Relaxed point defects in AlSb (P42/mnm)

Each is one defect in a periodic cell, named by the atoms that it adds and removes. Nearby atoms may have rearranged, and its site needn't be the most stable one. Unless it was free, the lattice is the bulk crystal's, which may come from another functional.

One interstitial H atom (Al24HSb24, charge +1), loosely relaxed in r2SCAN:
49
Lattice="7.5198 7.5198 0 -7.5198 7.5198 0 0 0 13.1456" pbc="T T T"
Al -2.455 2.473 0.003
Sb -2.417 5.17 -0.001
Sb 5.108 5.182 0.001
Sb -5.091 9.516 0.001
Sb 2.376 9.816 0.004
Al -2.409 10.023 0.004
Sb -1.406 1.406 2.195
Sb 1.321 6.103 2.25
Al -1.373 6.247 2.185
Al 6.174 6.231 2.215
Al 1.295 8.808 2.215
Sb -1.394 8.944 2.197
Sb 1.338 13.551 2.196
Al -6.259 8.713 2.283
Al -2.458 2.482 4.39
Al 2.434 5.005 4.401
Sb -2.412 5.178 4.381
Sb 5.11 5.166 4.394
Sb -5.135 9.834 4.398
Sb 2.378 9.841 4.402
Al -2.449 9.992 4.399
Al 2.422 12.529 4.399
Sb -1.388 1.419 6.576
Sb 1.34 6.063 6.572
Al -1.345 6.231 6.573
Al 6.181 6.246 6.571
Al -6.226 8.774 6.576
Al 1.308 8.758 6.574
Sb -1.376 8.924 6.576
Sb 1.344 13.602 6.571
Al 2.433 5.004 8.743
Sb 5.109 5.168 8.748
Sb 2.385 9.834 8.746
Al 2.425 12.521 8.738
Al -2.452 2.48 8.764
Sb -2.41 5.177 8.767
Sb -5.132 9.832 8.757
Al -2.447 9.994 8.753
Sb 1.321 6.111 10.892
Al 6.172 6.226 10.93
Al -6.255 8.697 10.866
Al 1.296 8.815 10.936
Sb 1.335 13.537 10.942
Sb -1.402 1.402 10.958
Al -1.372 6.25 10.96
Sb -1.393 8.948 10.955
H 1.83 3.699 13.114
Al 2.473 5.421 13.142
Al 2.417 12.513 13.144

One interstitial H atom (Al24HSb24, charge -1), relaxed in r2SCAN:
49
Lattice="7.5198 7.5198 0 -7.5198 7.5198 0 0 0 13.1456" pbc="T T T"
Al -2.305 2.554 0.1
Al 2.3 4.966 0.093
Sb -0.964 1.584 2.171
Sb 0.959 5.933 2.165
Al 6.08 6.456 2.162
Al -2.171 6.786 2.163
H -3.764 7.522 2.168
Al -5.362 8.258 2.168
Al 1.435 8.582 2.171
Sb -1.167 9.271 2.171
Sb 1.162 13.289 2.164
Al -2.306 2.556 4.241
Al 2.3 4.964 4.234
Sb -2.546 5.286 4.345
Sb 4.984 5.374 4.345
Sb 2.529 9.666 4.353
Sb -4.978 9.752 4.352
Al -2.325 10.2 4.395
Al 2.32 12.36 4.386
Sb -1.268 1.571 6.523
Sb 1.263 5.947 6.519
Al -1.416 6.336 6.52
Al -6.109 8.703 6.526
Sb -1.234 9.049 6.54
Sb 1.227 13.51 6.533
Al 6.073 6.384 6.55
Al 1.44 8.655 6.557
Al -2.34 2.596 8.741
Al 2.334 4.925 8.737
Sb -2.499 5.303 8.735
Sb 5.012 5.277 8.738
Sb -5.027 9.738 8.74
Sb 2.502 9.762 8.743
Al -2.34 10.078 8.741
Al 2.335 12.48 8.733
Al 6.078 6.386 10.922
Al 1.439 8.655 10.93
Sb -1.236 9.047 10.943
Sb 1.232 13.513 10.935
Sb -1.266 1.574 10.959
Sb 1.259 5.947 10.955
Al -1.419 6.335 10.952
Al -6.107 8.706 10.956
Sb -2.55 5.285 13.127
Sb 4.985 5.372 13.124
Sb 2.53 9.667 13.133
Sb -4.978 9.756 13.131
Al -2.325 10.197 13.092
Al 2.318 12.361 13.083

One interstitial H atom (Al24HSb24, atomic moments summing to 0.4 μB), loosely relaxed in r2SCAN:
49
Lattice="7.5198 7.5198 0 -7.5198 7.5198 0 0 0 13.1456" pbc="T T T"
Al -2.437 2.523 0.003
H 1.882 3.653 0
Sb -2.426 5.231 -0.001
Sb 5.011 5.186 0
Sb -4.899 9.095 0.001
Sb 2.397 9.857 0.002
Al -2.401 10.023 0.005
Sb -1.372 1.418 2.177
Sb 1.323 6.166 2.249
Al 6.112 6.23 2.189
Al -1.359 6.306 2.192
Al -6.215 8.643 2.246
Al 1.331 8.842 2.218
Sb -1.347 9.002 2.209
Sb 1.268 13.479 2.229
Al -2.425 2.5 4.373
Al 2.398 5.012 4.377
Sb -2.435 5.203 4.363
Sb 5.077 5.203 4.406
Sb -5.135 9.833 4.361
Sb 2.414 9.819 4.423
Al -2.449 10.025 4.397
Al 2.399 12.503 4.414
Sb -1.351 1.468 6.576
Sb 1.308 6.033 6.569
Al -1.375 6.236 6.571
Al 6.17 6.289 6.571
Al 1.307 8.727 6.573
Al -6.189 8.801 6.575
Sb -1.382 8.939 6.576
Sb 1.335 13.621 6.571
Sb 5.077 5.207 8.738
Sb 2.412 9.815 8.725
Al 2.4 12.499 8.725
Al -2.425 2.497 8.779
Al 2.398 5.012 8.762
Sb -2.435 5.2 8.779
Sb -5.13 9.833 8.785
Al -2.445 10.028 8.757
Sb 1.32 6.165 10.891
Al -6.214 8.641 10.901
Al 1.329 8.842 10.933
Sb -1.349 9.002 10.946
Sb 1.269 13.477 10.91
Sb -1.371 1.418 10.975
Al 6.114 6.228 10.956
Al -1.362 6.305 10.95
Al 2.342 5.258 13.142
Al 2.405 12.566 13.143
